Relaxed crystal structures

Al31Ge16SbTe16 (P2), relaxed in HSEsol:
{"group": "P2", "cell": {"a": 11.956, "b": 11.823, "c": 11.97, "beta": 91.02}, "sites": [["Al", "1a", 0, 0, 0], ["Al", "1a", 0, 0.4977, 0], ["Al", "1b", 0, 0.5042, 0.5], ["Al", "1b", 0, 0.9978, 0.5], ["Al", "1c", 0.5, 0.4646, 0], ["Al", "1c", 0.5, 0.9568, 0], ["Al", "1d", 0.5, 0.4543, 0.5], ["Al", "2e", 0.0018, 0.2072, 0.2505], ["Al", "2e", 0.0027, 0.7066, 0.249], ["Al", "2e", 0.238, 0.9727, 0.7834], ["Al", "2e", 0.2471, 0.4777, 0.7725], ["Al", "2e", 0.2478, 0.2279, 0.4848], ["Al", "2e", 0.2504, 0.726, 0.9822], ["Al", "2e", 0.251, 0.2286, 0.9797], ["Al", "2e", 0.2517, 0.475, 0.2746], ["Al", "2e", 0.2519, 0.7281, 0.483], ["Al", "2e", 0.2516, 0.9788, 0.2727], ["Al", "2e", 0.4948, 0.7496, 0.7479], ["Al", "2e", 0.4965, 0.2508, 0.7539], ["Ge", "2e", 0.1203, 0.1047, 0.8792], ["Ge", "2e", 0.1234, 0.6027, 0.8765], ["Ge", "2e", 0.1256, 0.1015, 0.3771], ["Ge", "2e", 0.128, 0.6034, 0.3757], ["Ge", "2e", 0.3737, 0.8501, 0.8773], ["Ge", "2e", 0.375, 0.3565, 0.8787], ["Ge", "2e", 0.3768, 0.3454, 0.3764], ["Ge", "2e", 0.3777, 0.8495, 0.3765], ["Sb", "1d", 0.5, 0.9931, 0.5], ["Te", "2e", 0.1212, 0.3555, 0.6248], ["Te", "2e", 0.1236, 0.8504, 0.6265], ["Te", "2e", 0.1265, 0.8533, 0.1255], ["Te", "2e", 0.1265, 0.3524, 0.1257], ["Te", "2e", 0.3463, 0.1136, 0.6543], ["Te", "2e", 0.3741, 0.5991, 0.6258], ["Te", "2e", 0.3752, 0.6038, 0.1306], ["Te", "2e", 0.376, 0.1017, 0.1258]]}

TlAl31Ge16Te16 (P2), relaxed in HSEsol:
{"group": "P2", "cell": {"a": 11.911, "b": 11.91, "c": 11.92, "beta": 90.02}, "sites": [["Tl", "1a", 0, 0, 0], ["Al", "1a", 0, 0.5259, 0], ["Al", "1b", 0, 0.068, 0.5], ["Al", "1b", 0, 0.5643, 0.5], ["Al", "1c", 0.5, 0.0264, 0], ["Al", "1c", 0.5, 0.5243, 0], ["Al", "1d", 0.5, 0.0679, 0.5], ["Al", "1d", 0.5, 0.5681, 0.5], ["Al", "2e", 0.019, 0.2974, 0.751], ["Al", "2e", 0.0203, 0.7926, 0.745], ["Al", "2e", 0.2293, 0.5462, 0.75], ["Al", "2e", 0.2333, 0.0511, 0.7458], ["Al", "2e", 0.249, 0.3184, 0.002], ["Al", "2e", 0.2502, 0.2767, 0.4995], ["Al", "2e", 0.2495, 0.7763, 0.4991], ["Al", "2e", 0.2558, 0.8142, 0], ["Al", "2e", 0.2708, 0.05, 0.25], ["Al", "2e", 0.2712, 0.5478, 0.2499], ["Al", "2e", 0.4784, 0.2974, 0.2503], ["Al", "2e", 0.4787, 0.7978, 0.2504], ["Ge", "2e", 0.1238, 0.1743, 0.6244], ["Ge", "2e", 0.1251, 0.4219, 0.8752], ["Ge", "2e", 0.1259, 0.6687, 0.6222], ["Ge", "2e", 0.1405, 0.9107, 0.8612], ["Ge", "2e", 0.3748, 0.4225, 0.1252], ["Ge", "2e", 0.3752, 0.6725, 0.375], ["Ge", "2e", 0.3749, 0.9236, 0.1259], ["Ge", "2e", 0.3758, 0.1721, 0.3758], ["Te", "2e", 0.1248, 0.673, 0.1245], ["Te", "2e", 0.1249, 0.9227, 0.3745], ["Te", "2e", 0.1257, 0.4223, 0.3742], ["Te", "2e", 0.1279, 0.1754, 0.1284], ["Te", "2e", 0.3754, 0.1734, 0.8758], ["Te", "2e", 0.3753, 0.422, 0.6249], ["Te", "2e", 0.3759, 0.9219, 0.6233], ["Te", "2e", 0.3777, 0.6697, 0.8741]]}

Al32Ge16Te15S (P-4), relaxed in HSEsol:
{"group": "P-4", "cell": {"a": 11.829, "c": 11.856}, "sites": [["Al", "4h", 0.1037, 0.1251, 0.1254], ["Al", "4h", 0.104, 0.6249, 0.1247], ["Al", "4h", 0.126, 0.3549, 0.3746], ["Al", "4h", 0.1277, 0.3956, 0.8721], ["Al", "4h", 0.1276, 0.8518, 0.3754], ["Al", "4h", 0.1462, 0.6252, 0.6252], ["Al", "4h", 0.3655, 0.3862, 0.6145], ["Al", "4h", 0.3756, 0.605, 0.8748], ["Ge", "1a", 0, 0, 0], ["Ge", "1c", 0.5, 0.5, 0], ["Ge", "2g", 0, 0.5, 0.997], ["Ge", "4h", 0.0002, 0.7496, 0.2507], ["Ge", "4h", 0.254, 0.2547, 0.5003], ["Ge", "4h", 0.2543, 0.5, 0.7466], ["Te", "1b", 0, 0, 0.5], ["Te", "2g", 0, 0.5, 0.5002], ["Te", "4h", 0.0002, 0.2499, 0.7496], ["Te", "4h", 0.2498, 0.2499, 0.0001], ["Te", "4h", 0.2521, 0.501, 0.2521], ["S", "1d", 0.5, 0.5, 0.5]]}

Al31Ge16AsTe16 (P2), relaxed in r2SCAN:
{"group": "P2", "cell": {"a": 11.992, "b": 11.933, "c": 12.011, "beta": 90.78}, "sites": [["Al", "1a", 0, 0, 0], ["Al", "1a", 0, 0.4993, 0], ["Al", "1b", 0, 0.5034, 0.5], ["Al", "1b", 0, 0.9987, 0.5], ["Al", "1c", 0.5, 0.4609, 0], ["Al", "1c", 0.5, 0.9558, 0], ["Al", "1d", 0.5, 0.4534, 0.5], ["Al", "2e", 0.0019, 0.2064, 0.2502], ["Al", "2e", 0.0021, 0.7066, 0.2494], ["Al", "2e", 0.2422, 0.9765, 0.7799], ["Al", "2e", 0.2473, 0.4776, 0.7735], ["Al", "2e", 0.2491, 0.2275, 0.4829], ["Al", "2e", 0.2503, 0.2285, 0.9794], ["Al", "2e", 0.2504, 0.7272, 0.9809], ["Al", "2e", 0.2515, 0.4767, 0.2743], ["Al", "2e", 0.2519, 0.7277, 0.4825], ["Al", "2e", 0.2539, 0.9791, 0.2758], ["Al", "2e", 0.4947, 0.7501, 0.7477], ["Al", "2e", 0.497, 0.2502, 0.7521], ["Ge", "2e", 0.1214, 0.1045, 0.8783], ["Ge", "2e", 0.1238, 0.6035, 0.8763], ["Ge", "2e", 0.1257, 0.102, 0.3769], ["Ge", "2e", 0.1273, 0.6039, 0.3757], ["Ge", "2e", 0.3735, 0.8517, 0.8763], ["Ge", "2e", 0.3747, 0.3548, 0.8774], ["Ge", "2e", 0.376, 0.3477, 0.3756], ["Ge", "2e", 0.3808, 0.8502, 0.3803], ["As", "1d", 0.5, 0.9768, 0.5], ["Te", "2e", 0.1222, 0.3545, 0.6251], ["Te", "2e", 0.1242, 0.8516, 0.6264], ["Te", "2e", 0.1262, 0.3533, 0.1258], ["Te", "2e", 0.1277, 0.8537, 0.127], ["Te", "2e", 0.357, 0.1077, 0.6437], ["Te", "2e", 0.3741, 0.5991, 0.6259], ["Te", "2e", 0.376, 0.1021, 0.1258], ["Te", "2e", 0.3758, 0.6042, 0.129]]}

Al31Ge16BiTe16 (P2), relaxed in HSEsol:
{"group": "P2", "cell": {"a": 11.956, "b": 11.863, "c": 11.962, "beta": 90.85}, "sites": [["Al", "1a", 0, 0, 0], ["Al", "1a", 0, 0.498, 0], ["Al", "1b", 0, 0.5035, 0.5], ["Al", "1b", 0, 0.9982, 0.5], ["Al", "1c", 0.5, 0.4645, 0], ["Al", "1c", 0.5, 0.957, 0], ["Al", "1d", 0.5, 0.455, 0.5], ["Al", "2e", 0.0015, 0.207, 0.2503], ["Al", "2e", 0.002, 0.7067, 0.2491], ["Al", "2e", 0.2394, 0.9732, 0.7819], ["Al", "2e", 0.2465, 0.2296, 0.4835], ["Al", "2e", 0.2475, 0.4777, 0.7723], ["Al", "2e", 0.2502, 0.7265, 0.9816], ["Al", "2e", 0.251, 0.2284, 0.9797], ["Al", "2e", 0.2511, 0.4756, 0.2737], ["Al", "2e", 0.2505, 0.7267, 0.4823], ["Al", "2e", 0.2506, 0.9776, 0.2719], ["Al", "2e", 0.4958, 0.7484, 0.7492], ["Al", "2e", 0.4976, 0.2525, 0.7548], ["Ge", "2e", 0.1211, 0.1043, 0.8789], ["Ge", "2e", 0.1238, 0.6027, 0.8762], ["Ge", "2e", 0.1257, 0.1016, 0.3765], ["Ge", "2e", 0.1268, 0.6028, 0.3752], ["Ge", "2e", 0.3742, 0.8459, 0.373], ["Ge", "2e", 0.3739, 0.8506, 0.8769], ["Ge", "2e", 0.375, 0.3569, 0.8792], ["Ge", "2e", 0.3763, 0.3471, 0.3761], ["Bi", "1d", 0.5, 0.9929, 0.5], ["Te", "2e", 0.1208, 0.3559, 0.6249], ["Te", "2e", 0.1238, 0.8508, 0.626], ["Te", "2e", 0.1255, 0.8532, 0.1249], ["Te", "2e", 0.1262, 0.3523, 0.1255], ["Te", "2e", 0.3455, 0.1188, 0.6543], ["Te", "2e", 0.3742, 0.5996, 0.6258], ["Te", "2e", 0.3748, 0.6035, 0.1292], ["Te", "2e", 0.3759, 0.1019, 0.126]]}

GaAl31Ge16Te16 (P2), relaxed in HSEsol:
{"group": "P2", "cell": {"a": 11.882, "b": 11.88, "c": 11.889, "beta": 90.05}, "sites": [["Ga", "1a", 0, 0, 0], ["Al", "1a", 0, 0.4927, 0], ["Al", "1b", 0, 0.451, 0.5], ["Al", "1b", 0, 0.9506, 0.5], ["Al", "1c", 0.5, 0.4928, 0], ["Al", "1c", 0.5, 0.9923, 0], ["Al", "1d", 0.5, 0.4506, 0.5], ["Al", "1d", 0.5, 0.9506, 0.5], ["Al", "2e", 0.02, 0.2219, 0.2505], ["Al", "2e", 0.0198, 0.7221, 0.249], ["Al", "2e", 0.229, 0.4717, 0.2498], ["Al", "2e", 0.2294, 0.97, 0.2502], ["Al", "2e", 0.2489, 0.7014, 0.999], ["Al", "2e", 0.2499, 0.2422, 0.5], ["Al", "2e", 0.25, 0.7421, 0.5], ["Al", "2e", 0.2509, 0.2012, 0.9992], ["Al", "2e", 0.2704, 0.9703, 0.7504], ["Al", "2e", 0.2711, 0.4714, 0.7497], ["Al", "2e", 0.4793, 0.2212, 0.7499], ["Al", "2e", 0.479, 0.7212, 0.7499], ["Ge", "2e", 0.1244, 0.8458, 0.3751], ["Ge", "2e", 0.125, 0.3467, 0.3751], ["Ge", "2e", 0.125, 0.5969, 0.1249], ["Ge", "2e", 0.1266, 0.0977, 0.1261], ["Ge", "2e", 0.3751, 0.096, 0.8745], ["Ge", "2e", 0.3751, 0.3462, 0.6249], ["Ge", "2e", 0.3746, 0.5967, 0.875], ["Ge", "2e", 0.3751, 0.8464, 0.6249], ["Te", "2e", 0.1242, 0.8481, 0.8759], ["Te", "2e", 0.1252, 0.0962, 0.6251], ["Te", "2e", 0.1251, 0.3466, 0.875], ["Te", "2e", 0.1251, 0.5965, 0.6252], ["Te", "2e", 0.3746, 0.0963, 0.3748], ["Te", "2e", 0.3752, 0.3467, 0.1251], ["Te", "2e", 0.375, 0.5963, 0.3749], ["Te", "2e", 0.3751, 0.8461, 0.1247]]}

InAl31Ge16Te16 (P2), relaxed in HSEsol:
{"group": "P2", "cell": {"a": 11.904, "b": 11.905, "c": 11.912, "beta": 90.01}, "sites": [["In", "1a", 0, 0, 0], ["Al", "1a", 0, 0.5093, 0], ["Al", "1b", 0, 0.0512, 0.5], ["Al", "1b", 0, 0.5489, 0.5], ["Al", "1c", 0.5, 0.0094, 0], ["Al", "1c", 0.5, 0.5086, 0], ["Al", "1d", 0.5, 0.0509, 0.5], ["Al", "1d", 0.5, 0.5511, 0.5], ["Al", "2e", 0.0203, 0.2811, 0.7497], ["Al", "2e", 0.0208, 0.7773, 0.7469], ["Al", "2e", 0.2293, 0.5298, 0.7499], ["Al", "2e", 0.2317, 0.0316, 0.7473], ["Al", "2e", 0.2502, 0.2594, 0.4998], ["Al", "2e", 0.2504, 0.3022, 0.0006], ["Al", "2e", 0.2497, 0.7593, 0.4994], ["Al", "2e", 0.2535, 0.7986, 0.9999], ["Al", "2e", 0.2715, 0.0314, 0.2507], ["Al", "2e", 0.271, 0.5306, 0.2498], ["Al", "2e", 0.4789, 0.2803, 0.25], ["Al", "2e", 0.4788, 0.7805, 0.2503], ["Ge", "2e", 0.1246, 0.1561, 0.6247], ["Ge", "2e", 0.1251, 0.4053, 0.875], ["Ge", "2e", 0.1255, 0.6531, 0.6231], ["Ge", "2e", 0.1344, 0.8977, 0.8666], ["Ge", "2e", 0.3753, 0.4057, 0.1252], ["Ge", "2e", 0.3751, 0.6553, 0.375], ["Ge", "2e", 0.375, 0.9059, 0.1254], ["Ge", "2e", 0.3757, 0.1553, 0.3756], ["Te", "2e", 0.1255, 0.4054, 0.3749], ["Te", "2e", 0.1249, 0.6557, 0.1247], ["Te", "2e", 0.1248, 0.9055, 0.3747], ["Te", "2e", 0.1288, 0.1597, 0.1292], ["Te", "2e", 0.3751, 0.1557, 0.8753], ["Te", "2e", 0.3752, 0.4051, 0.625], ["Te", "2e", 0.3758, 0.9049, 0.6237], ["Te", "2e", 0.3766, 0.6537, 0.8744]]}

Al32Ge16Te15Se (P-4), relaxed in HSEsol:
{"group": "P-4", "cell": {"a": 11.849, "c": 11.87}, "sites": [["Al", "4h", 0.1039, 0.125, 0.1252], ["Al", "4h", 0.1041, 0.6249, 0.1248], ["Al", "4h", 0.1256, 0.3546, 0.3747], ["Al", "4h", 0.1266, 0.3957, 0.8733], ["Al", "4h", 0.1265, 0.8527, 0.3752], ["Al", "4h", 0.146, 0.6252, 0.6252], ["Al", "4h", 0.3609, 0.3818, 0.6186], ["Al", "4h", 0.3754, 0.6047, 0.8748], ["Ge", "1a", 0, 0, 0], ["Ge", "1c", 0.5, 0.5, 0], ["Ge", "2g", 0, 0.5, 0.9982], ["Ge", "4h", 0.0001, 0.7497, 0.2504], ["Ge", "4h", 0.2524, 0.2528, 0.5001], ["Ge", "4h", 0.2526, 0.5, 0.748], ["Te", "1b", 0, 0, 0.5], ["Te", "2g", 0, 0.5, 0.5001], ["Te", "4h", 0.0002, 0.2499, 0.7497], ["Te", "4h", 0.2499, 0.25, 0.0001], ["Te", "4h", 0.2513, 0.5006, 0.2513], ["Se", "1d", 0.5, 0.5, 0.5]]}
